Relaxed structures from a DFT study of an O vacancy near the interface of amorphous SiO2 on amorphous InGaZnO4

They can include metastable forms and reference structures, such as a clean host or a free molecule. Learned potentials proposed many of the starting structures, and made any amorphous part.

A periodic cell (Ga40In40O299Si70Zn40), relaxed in HSE06:
489
Lattice="11 11 0 -11 11 0 0 0 26.3236" pbc="T T T"
O -6.296 10.328 0.036
Si -1.734 10.115 0.088
Si 9.308 10.083 0.079
O -3.423 9.99 0.171
O 7.618 9.973 0.169
O -4.352 12.918 0.255
O -1.309 11.585 0.43
O 9.742 11.559 0.384
O 6.705 12.912 0.411
O -6.384 14.793 0.457
O 1.553 18.491 0.514
Zn 0.415 5.837 0.608
O 1.537 7.533 0.557
Zn -2.223 13.192 0.558
Zn 8.829 13.158 0.59
O 4.637 14.77 0.559
Zn 0.432 16.809 0.589
O 2.15 2.507 0.724
Ga -4.772 11.198 0.681
Ga 6.271 11.168 0.713
O 2.166 13.515 0.726
O -8.922 10.448 0.806
O 2.166 10.485 0.824
In -5.629 5.821 0.902
In 5.394 5.791 0.88
O -1.493 6.077 1.012
O -1.476 17.044 0.988
O 6.671 7.431 1.085
O -4.383 7.485 1.098
O -1.039 9.071 1.147
O -1.005 20.056 1.157
In -2.419 7.639 1.861
Ga 0.911 8.737 1.94
In -2.372 18.603 1.872
Ga 0.928 19.741 1.901
Zn 2.982 3.888 1.966
Zn 2.987 14.888 1.98
O -1.958 3.23 2.177
O 1.036 4.748 2.191
In -9.114 12.013 2.199
In 1.907 12.027 2.206
O -1.978 14.24 2.163
O 1.037 15.737 2.188
O -4.964 10.832 2.452
O 6.036 10.782 2.472
O 4.315 5.405 2.646
Zn -6.388 9.41 2.711
O 4.308 16.422 2.667
O -8.289 8.481 2.831
Zn 4.6 9.398 2.75
Ga -0.335 14.614 2.848
Ga -0.323 3.62 2.865
O 2.712 8.481 2.861
O -0.039 7.505 3.098
O -10.266 10.264 3.126
O 0.741 10.27 3.119
O -0.033 18.497 3.079
O 5.983 13.845 3.193
O -5.019 13.851 3.165
O 0.427 2.016 3.31
O -7.504 10.95 3.332
O 0.419 13.013 3.296
O 3.504 10.951 3.369
O -7.888 13.544 3.43
O 3.112 13.545 3.443
Zn -3.156 13.508 3.465
Zn 7.849 13.509 3.474
O -2.854 8.576 3.647
O 8.163 8.563 3.642
Zn 3.656 6.993 3.744
Zn 3.651 18.01 3.747
Zn -3.605 10.329 3.831
Zn 7.406 10.312 3.847
Ga -5.458 15.518 3.787
Ga 5.537 15.518 3.792
O -4.001 5.62 3.923
Zn 0.787 5.919 3.907
O -3.994 16.617 3.918
Zn 0.794 16.911 3.891
In -5.981 12.22 3.998
In 5.033 12.209 4.022
Ga -8.769 9.86 4.155
Ga 2.226 9.868 4.174
O -2.458 11.858 4.238
O 8.546 11.852 4.24
O -5.87 8.233 4.251
O 5.133 8.213 4.276
O -0.657 4.537 4.497
O -0.657 15.531 4.485
In -0.375 11.633 4.646
In -0.371 0.627 4.652
Zn -4.174 7.411 4.842
Zn 6.839 7.406 4.844
In -1.069 8.179 4.778
In -1.05 19.177 4.77
O 2.409 6.147 4.936
O 2.409 17.146 4.934
O -4.854 10.903 5.248
Ga -8.454 13.214 5.165
Ga 2.551 13.209 5.176
O 6.161 10.892 5.266
In -2.603 4.961 5.378
O -9.268 11.567 5.388
O 1.723 11.569 5.397
In -2.597 15.955 5.371
O -6.25 15.59 5.45
O 4.75 15.582 5.457
O -3.715 14.18 5.58
O 7.294 14.177 5.592
O -8.38 9.021 5.707
O 2.608 9.026 5.725
O -0.467 9.855 5.712
O -0.458 20.849 5.721
O -2.429 6.973 5.817
O -2.416 17.968 5.814
O -6.753 12.895 5.89
O 4.248 12.885 5.905
Zn -5.947 9.329 5.966
Zn 5.061 9.318 5.984
O 0.176 7.03 6.111
O 0.183 18.026 6.104
O 1.854 3.571 6.242
O -0.896 1.871 6.305
Zn -0.139 3.667 6.327
Ga 3.137 4.984 6.285
O -0.902 12.878 6.298
O 1.858 14.57 6.251
Zn -0.136 14.669 6.316
Ga 3.139 15.985 6.285
In -3.079 12.268 6.351
In 7.927 12.265 6.36
Ga 1.879 7.536 6.527
Ga 1.886 18.536 6.52
Ga -5.365 14.535 6.733
Ga 5.637 14.532 6.742
O -4.781 7.962 6.959
O 6.232 7.96 6.973
In -9.012 10.493 7.248
O -1.557 4.804 7.282
In 1.99 10.494 7.26
O -1.556 15.8 7.277
O -2.839 10.526 7.442
O 2.988 17.385 7.447
O 2.977 6.381 7.451
Ga -0.984 6.635 7.522
O 8.172 10.527 7.456
Ga -0.986 17.633 7.509
Zn -0.971 9.845 7.592
O -6.758 10.162 7.555
O 4.244 10.156 7.565
Ga -6.507 11.983 7.63
Ga 4.499 11.977 7.648
O -4.881 12.849 7.595
O 6.123 12.847 7.603
Zn -0.963 20.835 7.598
O -4.417 4.917 7.681
O -4.419 15.914 7.681
Ga -3.48 8.86 7.881
Ga 7.528 8.863 7.897
O -7.019 14.896 7.896
O 3.985 14.896 7.901
O 1.587 8.628 8.203
O -8.266 12.269 8.153
O 2.738 12.267 8.172
O 1.59 19.629 8.185
Zn -0.641 1.664 8.337
O -1.788 8.138 8.252
Zn -0.643 12.67 8.328
O -1.783 19.132 8.256
Zn -5.301 6.633 8.39
Zn 5.711 6.633 8.4
O 0.305 10.993 8.443
O -2.524 13.237 8.434
O 8.481 13.236 8.441
Ga 2.389 3.021 8.464
O -10.69 10.988 8.451
Ga 2.391 14.024 8.464
Ga -3.039 4.035 8.6
Ga -3.04 15.036 8.598
O 0.558 3.263 8.74
O 0.559 14.262 8.741
O 0.36 6.172 8.801
O 0.363 17.169 8.787
In 2.301 6.967 9.409
Ga -4.204 12.493 9.389
Ga 6.8 12.495 9.399
In 2.295 17.973 9.403
O -6.643 7.642 9.504
O 4.36 7.636 9.505
O -4.157 9.129 9.59
O 6.849 9.132 9.604
Ga -0.214 4.681 9.669
In -6.255 9.627 9.693
In 4.749 9.62 9.707
O -5.98 11.721 9.667
O 5.025 11.717 9.673
Ga -0.215 15.685 9.661
Zn -6.178 15.084 9.819
Zn 4.825 15.087 9.825
O -2.048 4.878 9.928
O -4.383 14.308 9.928
O 6.62 14.311 9.93
O -2.049 15.887 9.923
Zn 0.928 9.63 9.994
Zn 0.926 20.647 9.993
O -7.882 14.008 10.253
O 3.12 14.013 10.255
O -4.692 6.141 10.437
O -4.686 17.143 10.437
O 3.507 5.552 10.574
O 3.5 16.559 10.569
O -8.135 10.123 10.748
O 2.864 10.117 10.746
O -0.691 10.338 10.844
O -3.337 11.726 10.814
O 7.667 11.731 10.825
In -2.657 9.705 10.883
In 8.346 9.708 10.902
O 10.311 10.344 10.866
In -7.825 12.117 11.024
In 3.162 12.114 11.009
O 1.413 7.977 11.118
O 1.397 18.992 11.101
Ga -3.056 5.825 11.22
Ga -3.052 16.83 11.223
O 0.544 4.955 11.333
Ga -6.21 6.731 11.318
Ga 4.796 6.723 11.325
O 0.539 15.964 11.326
O -1.22 13.494 11.438
O -1.211 2.492 11.461
Zn 2.382 4.276 11.532
Zn 2.375 15.281 11.526
O -1.989 7.236 11.683
O -1.999 18.256 11.684
Ga -0.399 11.884 11.844
In -3.249 13.644 11.806
In 7.761 13.648 11.814
Ga -0.393 0.882 11.874
O 1.306 1.569 12.011
O 1.297 12.572 11.996
O -6.247 8.473 12.077
O 4.763 8.469 12.074
In 0.153 6.882 12.365
O -5.255 13.482 12.369
O 5.747 13.489 12.357
In 0.142 17.896 12.355
Zn -0.408 3.82 12.64
O -3.377 4.619 12.578
Zn -0.427 14.826 12.62
O -3.378 15.617 12.573
In -8.291 8.9 12.738
In 2.716 8.887 12.746
O -3.422 9.471 12.792
O 7.587 9.483 12.815
O 4.598 5.686 13.079
O -7.361 12.125 13.089
O 3.631 12.133 13.074
O 4.586 16.696 13.072
O 2.229 6.831 13.428
O -1.052 11.025 13.405
O 9.949 11.026 13.437
O 2.21 17.844 13.389
O 2.485 4.146 13.46
Zn -2.473 7.892 13.517
Ga -5.232 9.182 13.536
Ga 5.777 9.186 13.532
Si 5.142 12.534 13.547
O 2.476 15.159 13.458
Zn -2.472 18.897 13.533
Si -5.851 12.53 13.566
O -0.7 5.474 13.688
O -0.581 8.366 13.694
O -5.048 11.117 13.684
O 5.95 11.125 13.674
O -0.745 16.484 13.657
O -0.581 19.368 13.716
O -9.612 10.108 13.773
O 1.387 10.107 13.759
Zn -3.071 11.179 13.751
Zn 7.929 11.194 13.778
Si 3.159 5.587 13.915
In -5 15.215 13.906
In 5.985 15.219 13.892
Si 3.14 16.609 13.896
In 1.941 2.048 14.015
O -2.75 13.075 13.998
In 1.928 13.054 14.002
O 8.26 13.092 14.025
Si -0.149 9.857 14.139
O -0.106 2.664 14.169
O -0.122 13.674 14.151
Si -0.145 20.856 14.168
O -4.297 7.771 14.419
O 6.702 7.775 14.429
O -6.893 9.2 14.536
O 4.112 9.207 14.52
O -5.842 13.54 14.8
O 5.146 13.54 14.781
Si -1.5 2.534 14.995
Si -1.516 13.527 14.972
Si -1.193 5.441 15.225
Si -1.225 16.425 15.197
O -2.302 6.628 15.423
O -2.31 17.626 15.441
O -4.61 5.307 15.514
O 3.492 5.543 15.499
O -1.91 15.002 15.524
O -4.616 16.312 15.528
O 3.444 16.625 15.482
O -1.858 4.012 15.565
Si -3.945 6.724 15.625
Si -3.956 17.731 15.641
O -0.646 10.004 15.69
O -0.619 21.006 15.728
O -8.826 12.981 15.982
O 2.116 12.986 15.975
Si -6.917 9.677 16.099
Si 4.086 9.684 16.082
O 0.06 16.615 16.137
O -1.252 1.529 16.231
O 0.068 5.694 16.187
O -1.266 12.527 16.212
O -5.623 10.622 16.295
O 5.4 10.597 16.287
O -8.241 10.475 16.537
O 2.769 10.497 16.502
O -3.109 10.773 16.469
O 7.911 10.77 16.477
Si -1.499 10.988 16.639
Si 9.519 10.993 16.668
Si 3.654 5.069 17.046
Si 3.62 16.107 17.01
O -4.291 7.382 17.055
O 6.685 7.391 17.067
O -6.713 8.45 17.115
O 4.26 8.455 17.097
Si 2.481 11.973 17.14
O 4.403 14.72 17.065
Si -8.509 11.965 17.157
O -6.516 14.717 17.227
Si -4.484 11.169 17.274
Si 6.527 11.183 17.256
O 6.32 12.777 17.418
O -4.676 12.754 17.518
O 2.143 4.878 17.619
O 2.13 15.967 17.64
Si 0.587 16.435 17.637
Si 0.642 5.469 17.666
Si -5.684 7.469 17.875
Si 5.289 7.497 17.883
Si 4.963 13.512 17.947
O 4.467 6.122 17.974
O 3.789 12.403 18.014
O 4.503 17.088 17.951
O -7.219 12.371 18.062
Si -6.031 13.463 18.089
O -1.079 10.706 18.157
O 9.921 10.75 18.202
O -9.737 11.905 18.203
O 1.278 11.873 18.213
O 0.469 17.905 18.311
O 0.662 6.928 18.372
O -0.353 4.508 18.509
O -0.335 15.379 18.452
O -4.526 10.459 18.724
O 6.483 10.528 18.734
Si -0.048 11.579 19.049
Si -0.066 0.687 19.057
O -0.886 2.052 19.326
O -5.226 8.013 19.338
O 5.755 8.08 19.332
O -0.863 12.935 19.395
O 5.342 14.078 19.422
O 2.663 8.168 19.614
O -5.702 13.901 19.623
O 2.532 19.031 19.577
Si 1.077 18.331 19.729
Si -0.614 3.562 19.786
Si 1.345 7.247 19.784
Si -0.584 14.47 19.764
Si -5.145 9.547 19.891
Si 5.905 9.6 19.913
O -6.691 9.877 20.266
O 1.831 5.849 20.431
O 4.4 9.971 20.4
O 0.321 10.753 20.37
O -10.7 11.007 20.463
O 3.166 15.121 20.454
O 0.117 19.382 20.489
O 1.246 16.998 20.612
O 0.697 3.52 20.717
O -1.857 4.108 20.69
O 0.331 8.097 20.726
O 0.737 14.442 20.684
Si 4.73 14.848 20.681
O -1.805 15.078 20.657
Si -7.703 8.752 20.814
Si 3.386 8.83 20.908
O 5.379 16.319 20.91
O 5.199 5.2 20.957
Si -6.161 14.595 21.005
O 3.216 3.57 21.083
Si 1.779 15.57 21.11
Si 1.879 4.454 21.229
O 6.791 9.773 21.243
O -4.322 9.755 21.252
Si 0.602 20.69 21.324
Si 0.663 9.557 21.38
O -6.984 7.584 21.688
O 4.079 7.618 21.742
O -8.829 9.514 21.685
O 2.234 9.545 21.788
O 4.942 13.971 22.021
Si 4.981 6.33 22.091
Si -5.982 6.381 22.073
Si -2.128 14.984 22.238
Si -2.197 3.985 22.264
O 6.452 6.869 22.437
O -4.575 7.023 22.491
O -3.424 14.074 22.491
O 7.518 14.052 22.511
O -0.184 9.791 22.713
Si -4.278 10.444 22.732
O -4.964 11.92 22.682
O 1.909 15.701 22.705
O -0.163 20.793 22.721
O 1.735 4.871 22.782
O -2.148 8.083 22.825
Si 6.787 10.365 22.768
Si -4.934 13.538 22.795
O -2.141 19.067 22.796
O 6.094 11.822 22.87
O -2.4 16.442 22.94
O -0.878 3.446 23.021
O -2.494 5.442 22.96
O -2.686 10.662 23.024
Si 6.104 13.421 22.991
O -0.814 14.436 22.997
O 8.359 10.631 23.098
Si -3.16 6.905 23.213
Si -3.141 17.874 23.183
O 4.281 5.532 23.349
O 4.36 16.544 23.321
Si -1.607 9.519 23.379
Si 9.431 9.472 23.396
O 6.132 9.345 23.811
Si 2.824 5.089 23.942
O -4.932 9.519 23.864
Si 2.911 16.062 23.897
O -5.308 13.948 24.346
O 5.777 13.878 24.514
Si -0.482 3.468 24.592
Si -0.431 14.467 24.571
O 2.356 17.359 24.707
O 2.885 3.682 24.755
O 2.342 6.356 24.828
O -3.407 6.947 24.825
O 0.727 13.376 24.839
O 2.96 14.713 24.801
O -3.388 17.922 24.793
O 0.664 2.364 24.859
O -1.37 9.486 24.966
O -1.323 20.396 24.982
O -8.205 9.097 25.064
O 2.816 9.108 25.091
O -8.082 11.924 25.102
O 2.977 11.945 25.101
O -0.148 4.952 25.198
O -0.108 15.955 25.169
O -1.917 3.209 25.333
O -1.871 14.208 25.305
Si 2.184 2.365 25.43
Si 2.238 13.383 25.433
In -4.828 8.483 25.595
In 6.207 8.455 25.615
In -2.301 16.287 25.627
In -2.323 5.297 25.666
Si 2.737 18.587 25.691
Si 2.746 7.618 25.758
Si -7.89 10.486 25.882
Si 3.167 10.509 25.881
Si -5.11 14.244 25.932
O -6.703 7.299 26.15
Si 5.937 14.225 26.084
O 4.302 7.325 26.217
O -4.162 15.565 26.185
O -4.154 4.577 26.299
O 4.775 10.336 26.304
